Relaxed structures from a DFT study of the reaction PH3(g) → PH2* + H* (dissociative adsorption) at the two atoms of one dimer (bare Si and bare Si) on clean Si(001)-2×1

They can include metastable forms and reference structures, such as a clean host or a free molecule. Learned potentials proposed many of the starting structures, and made any amorphous part.

A slab (H35PSi112), relaxed in r2SCAN+rVV10 with the first 64 atoms held:
148
Lattice="15.3748 0 0 0 15.3748 0 0 0 25" pbc="T T F"
H 1.922 0.789 6
H 5.766 0.789 6
H 9.609 0.789 6
H 13.453 0.789 6
H 1.922 3.055 6
H 5.766 3.055 6
H 9.609 3.055 6
H 13.453 3.055 6
H 1.922 4.633 6
H 5.766 4.633 6
H 9.609 4.633 6
H 13.453 4.633 6
H 1.922 6.899 6
H 5.766 6.899 6
H 9.609 6.899 6
H 13.453 6.899 6
H 1.922 8.476 6
H 5.766 8.476 6
H 9.609 8.476 6
H 13.453 8.476 6
H 1.922 10.742 6
H 5.766 10.742 6
H 9.609 10.742 6
H 13.453 10.742 6
H 1.922 12.32 6
H 5.766 12.32 6
H 9.609 12.32 6
H 13.453 12.32 6
H 1.922 14.586 6
H 5.766 14.586 6
H 9.609 14.586 6
H 13.453 14.586 6
Si 1.922 1.922 6.968
Si 5.766 1.922 6.968
Si 9.609 1.922 6.968
Si 13.453 1.922 6.968
Si 1.922 5.766 6.968
Si 5.766 5.766 6.968
Si 9.609 5.766 6.968
Si 13.453 5.766 6.968
Si 1.922 9.609 6.968
Si 5.766 9.609 6.968
Si 9.609 9.609 6.968
Si 13.453 9.609 6.968
Si 1.922 13.453 6.968
Si 5.766 13.453 6.968
Si 9.609 13.453 6.968
Si 13.453 13.453 6.968
Si 0 1.922 8.327
Si 3.844 1.922 8.327
Si 7.687 1.922 8.327
Si 11.531 1.922 8.327
Si 0 5.766 8.327
Si 3.844 5.766 8.327
Si 7.687 5.766 8.327
Si 11.531 5.766 8.327
Si 0 9.609 8.327
Si 3.844 9.609 8.327
Si 7.687 9.609 8.327
Si 11.531 9.609 8.327
Si 0 13.453 8.327
Si 3.844 13.453 8.327
Si 7.687 13.453 8.327
Si 11.531 13.453 8.327
Si 3.86 0 9.685
Si 7.63 -0.001 9.683
Si 11.551 0.002 9.685
Si 15.309 0 9.684
Si 3.908 3.844 9.681
Si 7.672 3.844 9.684
Si 11.591 3.844 9.685
Si 15.355 3.844 9.687
Si 3.86 7.688 9.685
Si 7.63 7.688 9.683
Si 11.551 7.685 9.685
Si 15.309 7.688 9.685
Si 3.908 11.531 9.679
Si 7.673 11.531 9.682
Si 11.596 11.531 9.68
Si 15.354 11.531 9.685
Si 1.889 -0.001 10.941
Si 9.586 0 10.944
Si 1.953 3.844 10.937
Si 9.636 3.844 10.947
Si 1.889 7.689 10.942
Si 9.586 7.686 10.943
Si 1.952 11.532 10.934
Si 9.642 11.531 10.937
Si 5.739 0 11.137
Si 5.795 3.844 11.139
Si 13.477 3.844 11.145
Si 5.739 7.687 11.137
Si 13.423 7.689 11.148
Si 5.793 11.531 11.134
Si 13.479 11.531 11.144
Si 13.423 15.373 11.148
Si 1.921 1.923 12.266
Si 9.606 1.921 12.272
Si 1.921 5.765 12.267
Si 9.605 5.766 12.273
Si 1.92 9.615 12.266
Si 9.612 9.606 12.257
Si 1.92 13.449 12.266
Si 9.612 13.454 12.257
Si 5.766 1.921 12.545
Si 5.767 5.767 12.545
Si 5.769 9.61 12.54
Si 5.769 13.452 12.54
Si 13.446 1.923 12.557
Si 13.446 5.765 12.556
Si 13.437 9.613 12.557
Si 13.437 13.449 12.557
Si 0.106 1.818 13.803
Si 7.787 1.811 13.806
Si 3.741 2.031 13.797
Si 11.415 2.025 13.812
Si 3.741 5.658 13.797
Si 11.415 5.663 13.813
Si 0.105 5.867 13.803
Si 7.786 5.877 13.807
Si 0.101 9.508 13.803
Si 7.815 9.519 13.756
Si 3.742 9.719 13.793
Si 11.407 9.736 13.813
Si 3.743 13.345 13.793
Si 11.407 13.327 13.814
Si 7.814 13.542 13.756
Si 0.101 13.554 13.803
Si 2.861 0 14.529
Si 1.003 3.843 14.537
Si 8.661 3.844 14.542
Si 2.861 7.689 14.529
Si 10.531 7.701 14.525
Si 10.53 15.362 14.524
Si 0.991 11.53 14.551
Si 8.547 11.53 14.758
Si 0.639 7.688 15.247
Si 8.306 7.71 15.236
Si 8.306 15.352 15.233
Si 0.639 -0.001 15.25
Si 3.229 3.844 15.261
Si 10.881 3.844 15.26
Si 3.231 11.532 15.263
Si 10.905 11.531 15.324
H 6.038 11.54 16.673
P 7.45 11.523 16.769
H 7.686 10.411 17.597
H 7.709 12.607 17.627

A slab (H35PSi112), relaxed in r2SCAN+rVV10 with the first 64 atoms held:
148
Lattice="15.3748 0 0 0 15.3748 0 0 0 25" pbc="T T F"
H 1.922 0.789 6
H 5.766 0.789 6
H 9.609 0.789 6
H 13.453 0.789 6
H 1.922 3.055 6
H 5.766 3.055 6
H 9.609 3.055 6
H 13.453 3.055 6
H 1.922 4.633 6
H 5.766 4.633 6
H 9.609 4.633 6
H 13.453 4.633 6
H 1.922 6.899 6
H 5.766 6.899 6
H 9.609 6.899 6
H 13.453 6.899 6
H 1.922 8.476 6
H 5.766 8.476 6
H 9.609 8.476 6
H 13.453 8.476 6
H 1.922 10.742 6
H 5.766 10.742 6
H 9.609 10.742 6
H 13.453 10.742 6
H 1.922 12.32 6
H 5.766 12.32 6
H 9.609 12.32 6
H 13.453 12.32 6
H 1.922 14.586 6
H 5.766 14.586 6
H 9.609 14.586 6
H 13.453 14.586 6
Si 1.922 1.922 6.968
Si 5.766 1.922 6.968
Si 9.609 1.922 6.968
Si 13.453 1.922 6.968
Si 1.922 5.766 6.968
Si 5.766 5.766 6.968
Si 9.609 5.766 6.968
Si 13.453 5.766 6.968
Si 1.922 9.609 6.968
Si 5.766 9.609 6.968
Si 9.609 9.609 6.968
Si 13.453 9.609 6.968
Si 1.922 13.453 6.968
Si 5.766 13.453 6.968
Si 9.609 13.453 6.968
Si 13.453 13.453 6.968
Si 0 1.922 8.327
Si 3.844 1.922 8.327
Si 7.687 1.922 8.327
Si 11.531 1.922 8.327
Si 0 5.766 8.327
Si 3.844 5.766 8.327
Si 7.687 5.766 8.327
Si 11.531 5.766 8.327
Si 0 9.609 8.327
Si 3.844 9.609 8.327
Si 7.687 9.609 8.327
Si 11.531 9.609 8.327
Si 0 13.453 8.327
Si 3.844 13.453 8.327
Si 7.687 13.453 8.327
Si 11.531 13.453 8.327
Si 3.86 0 9.691
Si 7.627 0 9.68
Si 11.55 0 9.688
Si 15.314 0 9.682
Si 3.895 3.842 9.682
Si 7.667 3.842 9.687
Si 11.581 3.842 9.686
Si 15.344 3.842 9.685
Si 3.874 7.687 9.678
Si 7.639 7.687 9.676
Si 11.563 7.687 9.679
Si 15.327 7.687 9.682
Si 3.895 11.532 9.683
Si 7.667 11.532 9.687
Si 11.581 11.533 9.687
Si 15.344 11.533 9.685
Si 1.889 0 10.949
Si 9.58 0 10.94
Si 1.935 3.837 10.941
Si 1.913 7.687 10.938
Si 9.596 7.687 10.93
Si 1.935 11.538 10.942
Si 9.629 3.842 10.956
Si 9.629 11.533 10.957
Si 5.745 0 11.143
Si 13.432 0 11.146
Si 5.785 3.839 11.137
Si 13.468 3.845 11.146
Si 5.756 7.687 11.129
Si 13.446 7.687 11.137
Si 5.785 11.535 11.137
Si 13.468 11.53 11.146
Si 1.927 1.921 12.279
Si 9.612 1.914 12.275
Si 1.984 5.762 12.257
Si 9.676 5.773 12.257
Si 1.984 9.612 12.258
Si 9.676 9.601 12.257
Si 1.928 13.454 12.28
Si 9.612 13.461 12.276
Si 5.738 5.765 12.534
Si 13.411 5.771 12.549
Si 5.738 9.609 12.534
Si 13.411 9.603 12.549
Si 5.779 1.92 12.553
Si 13.461 1.922 12.557
Si 5.779 13.454 12.553
Si 13.461 13.452 12.556
Si 7.8 5.776 13.719
Si 7.8 9.598 13.719
Si 0.113 1.808 13.823
Si 7.803 1.8 13.819
Si 3.753 2.024 13.805
Si 11.433 2.017 13.807
Si 0.096 5.761 13.757
Si 3.728 5.752 13.821
Si 11.4 5.814 13.84
Si 0.095 9.613 13.757
Si 3.728 9.623 13.821
Si 11.4 9.562 13.839
Si 3.754 13.351 13.806
Si 11.433 13.359 13.808
Si 0.112 13.566 13.823
Si 7.802 13.574 13.819
Si 2.865 0 14.541
Si 1.085 3.799 14.537
Si 8.74 3.805 14.531
Si 1.163 7.687 14.531
Si 1.084 11.574 14.536
Si 8.739 11.569 14.532
Si 10.54 0 14.553
Si 8.705 7.687 14.778
Si 3.292 3.869 15.234
Si 10.945 3.886 15.182
Si 3.365 7.687 15.177
Si 3.291 11.506 15.233
Si 10.945 11.489 15.181
Si 0.642 0 15.274
Si 8.315 0 15.289
Si 11.035 7.688 15.283
H 6.155 7.685 16.698
P 7.568 7.686 16.774
H 7.827 6.592 17.621
H 7.826 8.778 17.622

A slab (H35PSi112), relaxed in r2SCAN+rVV10 with the first 64 atoms held:
148
Lattice="15.3748 0 0 0 15.3748 0 0 0 25" pbc="T T F"
H 1.922 0.789 6
H 5.766 0.789 6
H 9.609 0.789 6
H 13.453 0.789 6
H 1.922 3.055 6
H 5.766 3.055 6
H 9.609 3.055 6
H 13.453 3.055 6
H 1.922 4.633 6
H 5.766 4.633 6
H 9.609 4.633 6
H 13.453 4.633 6
H 1.922 6.899 6
H 5.766 6.899 6
H 9.609 6.899 6
H 13.453 6.899 6
H 1.922 8.476 6
H 5.766 8.476 6
H 9.609 8.476 6
H 13.453 8.476 6
H 1.922 10.742 6
H 5.766 10.742 6
H 9.609 10.742 6
H 13.453 10.742 6
H 1.922 12.32 6
H 5.766 12.32 6
H 9.609 12.32 6
H 13.453 12.32 6
H 1.922 14.586 6
H 5.766 14.586 6
H 9.609 14.586 6
H 13.453 14.586 6
Si 1.922 1.922 6.968
Si 5.766 1.922 6.968
Si 9.609 1.922 6.968
Si 13.453 1.922 6.968
Si 1.922 5.766 6.968
Si 5.766 5.766 6.968
Si 9.609 5.766 6.968
Si 13.453 5.766 6.968
Si 1.922 9.609 6.968
Si 5.766 9.609 6.968
Si 9.609 9.609 6.968
Si 13.453 9.609 6.968
Si 1.922 13.453 6.968
Si 5.766 13.453 6.968
Si 9.609 13.453 6.968
Si 13.453 13.453 6.968
Si 0 1.922 8.327
Si 3.844 1.922 8.327
Si 7.687 1.922 8.327
Si 11.531 1.922 8.327
Si 0 5.766 8.327
Si 3.844 5.766 8.327
Si 7.687 5.766 8.327
Si 11.531 5.766 8.327
Si 0 9.609 8.327
Si 3.844 9.609 8.327
Si 7.687 9.609 8.327
Si 11.531 9.609 8.327
Si 0 13.453 8.327
Si 3.844 13.453 8.327
Si 7.687 13.453 8.327
Si 11.531 13.453 8.327
Si 3.864 0 9.686
Si 7.629 0 9.685
Si 11.548 0 9.685
Si 15.311 0 9.682
Si 3.91 3.844 9.683
Si 7.669 3.842 9.684
Si 11.59 3.844 9.684
Si 15.358 3.844 9.685
Si 3.863 7.687 9.685
Si 7.621 7.687 9.679
Si 11.546 7.687 9.683
Si 15.31 7.687 9.679
Si 3.91 11.531 9.684
Si 7.669 11.533 9.684
Si 11.59 11.531 9.684
Si 15.358 11.531 9.685
Si 1.892 0 10.938
Si 9.583 0 10.948
Si 1.954 3.844 10.941
Si 9.633 3.843 10.944
Si 1.89 7.688 10.935
Si 9.575 7.687 10.935
Si 1.955 11.531 10.941
Si 9.633 11.531 10.944
Si 5.742 0 11.145
Si 13.425 0 11.141
Si 5.796 3.846 11.145
Si 13.479 3.843 11.139
Si 5.739 7.687 11.143
Si 13.426 7.687 11.135
Si 5.796 11.528 11.145
Si 13.479 11.532 11.139
Si 1.925 1.922 12.267
Si 9.615 1.923 12.273
Si 1.923 5.769 12.266
Si 9.605 5.765 12.256
Si 1.924 9.607 12.265
Si 9.606 9.609 12.256
Si 1.925 13.454 12.267
Si 9.615 13.452 12.274
Si 13.453 1.922 12.55
Si 13.448 5.766 12.542
Si 13.448 9.608 12.543
Si 13.453 13.453 12.549
Si 5.774 1.922 12.554
Si 5.779 5.769 12.555
Si 5.779 9.605 12.555
Si 5.774 13.452 12.553
Si 0.107 1.812 13.8
Si 7.803 1.82 13.809
Si 3.742 2.028 13.802
Si 11.431 2.032 13.81
Si 3.742 5.663 13.802
Si 11.4 5.679 13.757
Si 0.102 5.871 13.794
Si 7.808 5.892 13.812
Si 0.102 9.501 13.794
Si 7.809 9.482 13.812
Si 3.741 9.712 13.801
Si 11.4 9.696 13.757
Si 3.742 13.347 13.803
Si 11.432 13.343 13.811
Si 0.107 13.561 13.8
Si 7.802 13.554 13.81
Si 2.856 0 14.539
Si 10.548 0 14.545
Si 0.99 3.843 14.529
Si 8.686 3.858 14.524
Si 2.854 7.688 14.548
Si 0.991 11.53 14.529
Si 8.685 11.516 14.524
Si 10.679 7.688 14.775
Si 10.911 3.871 15.234
Si 10.911 11.505 15.234
Si 0.63 -0.001 15.262
Si 8.325 0 15.259
Si 3.212 3.846 15.254
Si 0.617 7.686 15.26
Si 8.313 7.687 15.324
Si 3.212 11.529 15.254
P 11.795 7.684 16.807
H 12.659 6.594 17.017
H 12.64 8.785 17.033
H 11.021 7.668 17.982
